Relaxed structures: HfLa on amorphous ZrO2

The learned potential PET-MAD made the oxide and the electrode by melting and quenching. DFT then relaxed the atoms toward forces of 0.1 eV/Å.

A periodic stack of oxide and electrode (Hf21La20O84Zr42), relaxed in r2SCAN:
167
Lattice="10.5 0 0 0 10.5 0 0 0 25.7447" pbc="T T T"
Zr 6.638 5.355 0.043
Zr 6.208 8.387 0.271
Zr 3.888 0.065 0.591
Zr 7.546 1.467 0.562
Zr 3.611 3.364 0.714
O 4.029 8.455 0.804
O 0.124 5.115 0.896
O 7.24 3.62 0.971
O 6.09 10.433 1.027
O 1.697 2.693 1.112
O 5.731 6.611 1.319
Zr 9.851 6.845 1.315
O 9.635 2.54 1.383
O 2.004 0.04 1.549
O 7.88 8.412 1.474
O 1.474 7.533 1.845
O 4.332 1.754 1.898
O 3.658 4.901 1.995
O 10.183 10.395 2.075
Zr 3.557 6.978 2.309
O 8.465 5.642 2.476
Zr 0.793 1.811 2.671
Zr 8.332 3.558 2.721
Zr 8.087 9.984 2.658
O 7.431 1.636 2.771
Zr 1.025 9.029 3.078
O 9.763 7.78 3.263
O 3.117 8.75 3.477
Zr 5.463 1.363 3.604
O 2.322 2.924 3.751
O 6.293 9.994 3.832
O 10.001 2.933 3.918
O 5.608 3.425 3.912
O 2.227 6.009 3.936
O 4.773 6.468 4.022
Zr 3.675 4.452 4.182
O 1.242 0.469 4.319
Zr 8.535 6.522 4.335
O 8.96 10.15 4.63
O 8.006 4.414 4.69
O 3.911 0.831 4.905
O 1.036 8.565 5.225
O 7.213 7.65 5.354
Zr 3.121 9.452 5.36
Zr 2.188 2.067 5.647
O 9.985 5.878 5.571
O 6.561 1.422 5.681
Zr 1.585 6.324 5.74
Zr 9.864 3.741 5.807
Zr 7.123 9.816 5.752
Zr 6.405 3.517 5.893
Zr 5.147 6.989 5.924
O 4.146 3.289 5.975
Zr 10.433 10.24 6.05
O 1.409 4.133 6.097
O 5.116 9.186 6.298
O 3.146 7.622 6.394
O 0.097 1.795 6.492
O 6.013 5.339 6.707
O 2.144 0.069 6.844
O 8.273 3.489 7.061
O 8.673 10.014 7.172
La 4.666 1.065 7.429
La 3.406 4.431 7.932
La 8.231 1.542 8.445
La 2.758 8.361 8.745
La 7.351 5.314 8.763
La 1.489 1.415 9.041
La 6.53 9.067 9.182
Hf 5.557 3.215 10.142
Hf 4.68 6.139 10.64
Hf 4.249 0.276 10.725
Hf 1.829 5.596 10.924
La 9.968 7.801 10.996
La 9.827 3.334 11.511
Hf 3.115 2.971 11.663
Hf 6.776 1.365 12.083
Hf 2.745 8.15 12.056
Hf 1.734 0.394 12.192
La 6.473 8.001 12.458
Hf 6.641 4.646 12.644
La 9.33 10.429 12.786
Hf 3.645 5.523 13.483
Hf 4.325 10.154 13.559
La 10.424 5.647 14.034
Hf 4.982 2.55 14.087
La 1.724 2.653 14.483
Hf 7.975 2.893 14.515
Hf 6.842 0.115 15.161
La 1.393 8.975 15.209
La 8.034 7.512 15.3
Hf 5.666 5.012 15.592
Hf 4.59 7.869 15.605
Hf 4.064 0.238 16.33
Hf 2.57 6.147 16.718
La 9.72 1.665 17.076
La 2.683 3.399 17.503
La 6.118 2.183 17.596
La 8.713 4.949 17.785
Hf 6.282 9.141 17.99
Hf 3.228 8.656 18.163
Hf 5.134 6.183 18.502
La 10.416 8.762 18.5
O 0.338 3.501 18.598
O 4.525 10.352 18.568
O 8.09 2.741 19.115
O 10.139 0.729 19.169
O 4.955 3.965 19.151
O 9.592 6.571 19.352
Zr 0.897 5.397 19.543
O 7.701 9.322 19.498
O 2.912 2.235 19.773
O 2.127 9.253 19.977
O 6.026 1.482 20.131
Zr 8.274 0.763 20.155
Zr 0.855 2.475 20.378
Zr 6.668 3.615 20.373
Zr 4.12 0.675 20.529
Zr 3.478 4.255 20.603
O 4.744 6.169 20.559
Zr 8.175 7.493 20.599
O 9.849 8.812 20.794
Zr 3.254 7.613 20.94
O 10.223 4.112 21.109
O 7.461 5.413 21.158
O 2.057 5.834 21.234
O 4.509 9.387 21.525
O 10.041 1.253 21.619
Zr 0.831 9.733 21.743
O 2.193 0.793 21.783
O 7.751 0.071 22.031
O 5.178 4.05 22
O 6.655 7.925 22.011
O 7.675 2.809 22.093
O 2.409 3.411 22.245
O 4.751 1.354 22.54
O 9.122 6.748 22.5
Zr 8.991 4.597 22.635
Zr 5.856 6.13 22.568
O 1.988 8.32 22.617
O 3.856 6.657 22.844
Zr 6.052 9.879 22.886
Zr 8.979 1.167 23.393
Zr 2.1 5.318 23.399
Zr 2.61 1.801 23.53
Zr 5.946 2.862 23.543
O 10.149 9.733 23.48
O 7.062 4.795 23.719
O 0.207 5.033 23.818
Zr 9.053 7.977 24.074
O 6.911 1.204 24.216
O 9.143 3.09 24.205
Zr 3.298 8.111 24.32
O 0.788 1.551 24.404
O 7.414 9.002 24.356
O 5.714 6.904 24.526
O 4.908 9.522 24.532
O 2.346 3.745 24.74
O 2.389 9.963 24.79
O 2.424 6.519 24.99
O 3.96 1.677 25.07
O 5.097 4.028 25.131
O 9.118 0.56 25.392
O 8.404 6.513 25.444
Zr 0.265 3.534 25.485
O 10.356 8.32 25.638
Zr 0.496 10.268 25.682

A periodic stack of oxide and electrode (Hf21La20O84Zr42), relaxed in r2SCAN:
167
Lattice="10.5 0 0 0 10.5 0 0 0 25.303" pbc="T T T"
Zr 7.841 2.337 0.05
Zr 6.115 6.683 0.03
O 3.773 3.687 0.142
Zr 2.24 5.803 0.067
Zr 3.171 8.705 0.078
O 0.604 1.23 0.51
O 5.871 1.952 0.815
O 4.151 6.711 0.821
O 8.419 0.61 0.917
Zr 1.959 2.723 0.896
O 6.427 8.999 1.006
O 7.892 6.954 1.145
O 6.245 4.928 1.246
O 1.917 7.509 1.411
Zr 5.299 0.141 1.706
O 9.384 9.034 1.699
O 3.498 1.681 1.927
O 8.275 2.912 1.956
O 2.209 4.486 2.027
Zr 4.669 3.997 2.061
Zr 8.353 5.031 2.148
Zr 10.059 0.616 2.202
O 3.7 9.414 2.164
O 10.28 5.793 2.568
Zr 0.313 7.816 2.676
O 0.948 2.242 2.815
Zr 3.581 7.37 2.944
Zr 7.452 8.175 2.873
O 1.084 10.015 2.881
O 5.537 7.761 3.087
O 6.699 10.488 3.263
O 5.717 2.946 3.459
O 4.437 5.452 3.469
O 7.4 6.13 3.628
Zr 2.498 0.93 3.653
Zr 7.704 2.291 3.844
Zr 0.69 4.153 3.898
O 9.27 1.015 4.045
O 9.016 4.009 3.976
O 1.773 7.591 4.02
O 9.268 8.114 4.059
O 2.855 2.935 4.553
O 4.312 0.697 4.81
Zr 5.771 6.426 4.923
O 4.001 7.462 5.093
O 6.852 8.304 5.145
Zr 6.306 10.303 5.323
Zr 4.748 2.887 5.382
O 1.27 5.374 5.382
O 1.592 0.485 5.481
O 0.132 2.953 5.617
O 6.694 1.867 5.787
O 5.874 4.613 5.944
Zr 2.171 7.216 6.033
Zr 8.873 8.195 6.028
Zr 10.205 1.014 6.072
O 8.334 10.217 6.186
La 8.387 4.152 6.466
O 0.308 8.072 6.58
Zr 3.248 0.235 6.77
O 8.176 6.483 6.753
La 1.825 3.733 7.131
O 5.313 10.13 7.078
O 3.891 2.388 7.252
O 2.821 8.811 7.285
La 7.363 0.912 8.233
La 5.09 4.748 8.518
La 0.889 8.915 8.845
La 4.742 8.699 8.96
La 8.115 6.775 9.182
Hf 10.399 1.765 9.317
La 3.584 1.616 9.766
Hf 8.08 3.764 9.888
Hf 0.354 4.891 10.332
Hf 8.856 9.923 10.865
Hf 2.821 6.497 11.113
Hf 5.741 6.973 11.626
Hf 1.12 0.236 11.693
Hf 6.165 0.325 11.659
Hf 0.195 7.94 12.068
Hf 3.727 9.174 12.164
La 2.751 3.354 12.326
Hf 8.551 5.875 12.301
La 6.002 3.759 12.449
La 9.405 2.801 12.488
Hf 0.911 5.565 13.242
Hf 7.601 8.806 13.327
Hf 3.897 6.219 13.935
Hf 3.027 0.733 14.087
Hf 2.042 8.283 14.346
La 10.026 0.336 14.402
Hf 6.656 6.332 14.582
La 6.2 1.448 14.869
Hf 5.009 9.025 14.932
Hf 8.467 4.257 15.118
Hf 9.457 7.097 15.267
La 1.467 4.052 15.802
La 4.976 3.967 16.424
Hf 7.679 9.665 16.628
La 0.613 9.306 17.107
La 3.679 0.704 17.435
La 9.711 2.431 17.49
La 3.609 7.24 17.474
O 2.529 4.986 17.902
La 7.526 6.132 18.331
O 7.956 0.338 18.371
O 5.146 5.548 18.351
Zr 6.666 1.993 18.72
O 1.405 7.755 18.836
O 4.678 2.786 18.935
Zr 0.91 5.793 19.042
O 8.072 3.497 19.052
O 5.348 0.392 19.323
O 0.305 3.588 19.409
O 0.299 10.198 19.391
Zr 3.766 4.53 19.55
O 2.738 0.618 19.741
O 9.547 5.965 19.722
O 7.568 8.148 19.796
O 3.818 7.985 20.007
Zr 5.608 8.991 19.977
Zr 8.905 9.848 20.093
Zr 0.955 1.724 20.308
Zr 1.995 9.243 20.276
O 2.25 5.57 20.542
Zr 9.173 4.169 20.614
Zr 4.373 1.486 20.85
O 2.69 2.88 20.816
O 9.279 1.411 20.851
O 7.375 5.503 20.944
O 6.396 2.383 20.987
O 4.732 5.305 21.176
O 7.211 10.129 21.432
O 9.597 8.534 21.479
O 5.804 7.787 21.71
Zr 7.923 7.297 21.777
O 1.205 0.262 21.867
O 1.953 7.957 21.901
Zr 3.786 6.948 21.993
O 0.393 3.661 22.094
Zr 7.796 1.472 22.35
Zr 6.202 4.259 22.263
O 8.309 3.704 22.419
O 9.494 6.244 22.627
O 4.84 0.789 22.697
O 4.358 3.221 22.673
Zr 2.365 3.701 22.77
Zr 5.707 9.481 23.066
O 2.873 5.568 23.336
Zr 0.494 7.87 23.318
O 6.546 2.686 23.742
O 6.153 5.586 23.72
Zr 0.653 0.642 23.782
O 9.335 1.795 23.822
Zr 9.873 4.616 23.77
O 4.457 8.009 23.828
O 7.314 8.012 23.824
O 7.202 0.212 23.991
O 2.436 1.901 24.021
O 9.821 9.45 23.998
O 1.718 9.449 24.312
Zr 4.638 1.962 24.375
O 1.158 3.994 24.683
O 0.344 6.383 24.702
O 4.522 10.412 25.046
Zr 8.235 9.307 25.211
O 8.678 4.3 25.294

A periodic stack of oxide and electrode (Hf21La20O84Zr42), relaxed in r2SCAN:
167
Lattice="10.5 0 0 0 10.5 0 0 0 25.1856" pbc="T T T"
O 4.87 2.082 0.114
Zr 7.408 5.305 0.412
O 5.343 8.625 0.377
Zr 9.351 8.562 0.407
Zr 4.002 7.02 0.527
O 2.921 10.376 0.487
Zr 10.262 3.578 0.618
O 8.855 1.902 0.766
O 1.53 2.251 0.823
Zr 6.764 1.887 1.137
O 2.248 7.765 1.068
O 1.228 4.755 1.207
O 7.861 7.284 1.206
O 0.355 10.028 1.207
O 5.645 5.991 1.337
O 6.686 3.817 1.838
O 8.293 9.744 1.84
O 5.615 0.345 1.871
O 3.711 3.557 1.88
O 10.272 7.409 1.876
O 8.886 4.894 1.954
Zr 6.467 8.864 2.178
Zr 2.241 9.591 2.314
Zr 1.414 6.265 2.466
Zr 9.676 0.76 2.553
O 3.528 6.338 2.615
O 10.197 2.81 2.79
Zr 2.082 2.625 2.87
Zr 4.958 4.778 2.895
O 4.269 8.899 3.017
O 7.725 1.603 3.142
Zr 8.793 6.735 3.163
O 1.208 0.705 3.327
Zr 8.165 3.579 3.516
O 6.775 7.385 3.559
O 2.059 4.454 3.787
O 1.744 8.116 3.804
Zr 4.584 0.349 3.909
O 0.131 6.011 4.101
O 3.587 2.243 4.235
O 6.071 3.556 4.187
O 6.558 9.844 4.166
O 9.54 0.301 4.526
O 8.107 5.324 4.532
Zr 3.634 7.462 4.459
O 4.616 5.645 4.804
O 8.982 7.905 4.886
O 3.079 10.198 5.194
Zr 7.744 0.866 5.339
Zr 1.071 0.497 5.485
Zr 6.976 8.2 5.509
O 8.313 2.892 5.6
Zr 1.365 4.55 5.647
O 5.618 1.2 5.67
Zr 4.778 3.081 5.732
Zr 0.3 7.426 5.735
O 0.899 2.565 5.77
O 2.253 6.595 5.915
O 4.887 8.207 5.929
O 0.532 9.292 6.382
Zr 7.816 4.903 6.529
O 3.143 4.03 6.603
O 7.624 9.741 6.643
O 10.182 5.433 6.695
O 6.955 6.715 6.984
O 6.01 4.151 7.087
La 4.359 6.081 7.306
La 4.218 10.268 7.322
La 9.79 2.716 7.766
La 9.482 9.765 8.182
La 2.436 2.547 8.425
La 10.391 5.74 9.165
La 6.1 3.091 9.313
La 7.154 7.387 9.474
Hf 3.133 5.048 10.237
Hf 3.067 7.879 10.437
La 1.571 0.157 10.646
La 4.799 0.15 10.706
Hf 9.094 1.676 10.829
Hf 7.935 4.316 11.591
Hf 0.209 7.836 11.739
Hf 0.987 3.348 11.814
Hf 5.241 6.199 11.831
Hf 8.151 9.738 11.906
Hf 4.05 3.363 12.335
Hf 6.513 1.569 12.822
Hf 2.386 5.95 12.919
Hf 7.929 7.07 12.878
Hf 2.563 8.799 13.326
Hf 5.631 8.929 13.338
Hf 0.338 0.18 13.612
Hf 9.944 5.268 13.598
Hf 9.267 2.497 13.758
Hf 3.396 0.957 14.053
La 6.502 4.377 14.404
Hf 10.274 7.946 14.535
Hf 1.972 3.529 14.591
Hf 7.986 10.406 14.741
La 4.321 5.987 15.827
La 4.987 9.514 16.531
La 1.728 9.2 16.739
La 7.787 6.679 16.806
La 1.287 1.932 16.858
La 4.853 2.364 16.855
La 0.844 5.686 16.915
La 8.976 9.569 17.22
La 8.416 2.668 17.277
O 3.508 7.577 17.291
O 8.163 4.869 18.437
O 4.301 5.036 18.563
O 0.563 3.991 18.744
O 3.226 2.163 18.759
O 0.226 9.213 18.782
O 6.116 6.949 18.912
O 6.297 2.824 19.049
Zr 2.599 4.08 19.197
Zr 3.982 7.227 19.238
O 2.07 6.239 19.253
Zr 6.249 4.885 19.391
Zr 3.644 0.209 19.501
O 8.082 10.302 19.461
O 8.995 2.336 19.687
Zr 6.501 8.884 19.738
Zr 10.158 0.382 20.004
Zr 9.479 4.64 20.024
Zr 0.728 7.623 20.018
O 2.638 8.814 20.051
O 5.554 0.244 20.184
Zr 7.218 1.526 20.371
O 1.205 1.389 20.761
O 7.554 4.646 20.986
O 9.914 6.429 21.138
O 4.897 8.057 21.051
O 2.559 4.014 21.194
O 0.067 9.191 21.236
O 5.048 5.287 21.277
O 7.455 8.33 21.521
O 8.758 0.54 21.867
O 10.198 4.003 21.868
O 1.938 6.873 22.036
O 6.964 2.275 22.227
Zr 1.288 2.758 22.237
Zr 3.085 8.725 22.184
Zr 9.111 9.024 22.561
Zr 6.366 4.201 22.662
Zr 3.428 5.404 22.66
Zr 0.117 5.786 23.008
Zr 6.089 7.974 23.045
O 4.826 9.714 23.106
O 4.503 3.727 23.253
O 1.846 9.759 23.266
O 1.659 4.496 23.543
O 4.08 7.293 23.48
O 2.512 1.859 23.627
Zr 8.385 1.573 23.682
O 6.597 5.997 23.755
O 10.12 7.637 23.82
O 10.409 2.251 23.901
O 7.683 8.589 24.075
O 9.635 10.27 24.186
O 7.336 3.465 24.474
Zr 1.162 0.517 24.627
O 9.467 5.057 24.567
O 6.891 0.657 24.658
Zr 4.771 0.078 24.907
O 3.549 5.31 24.854
Zr 3.276 3.292 25.009
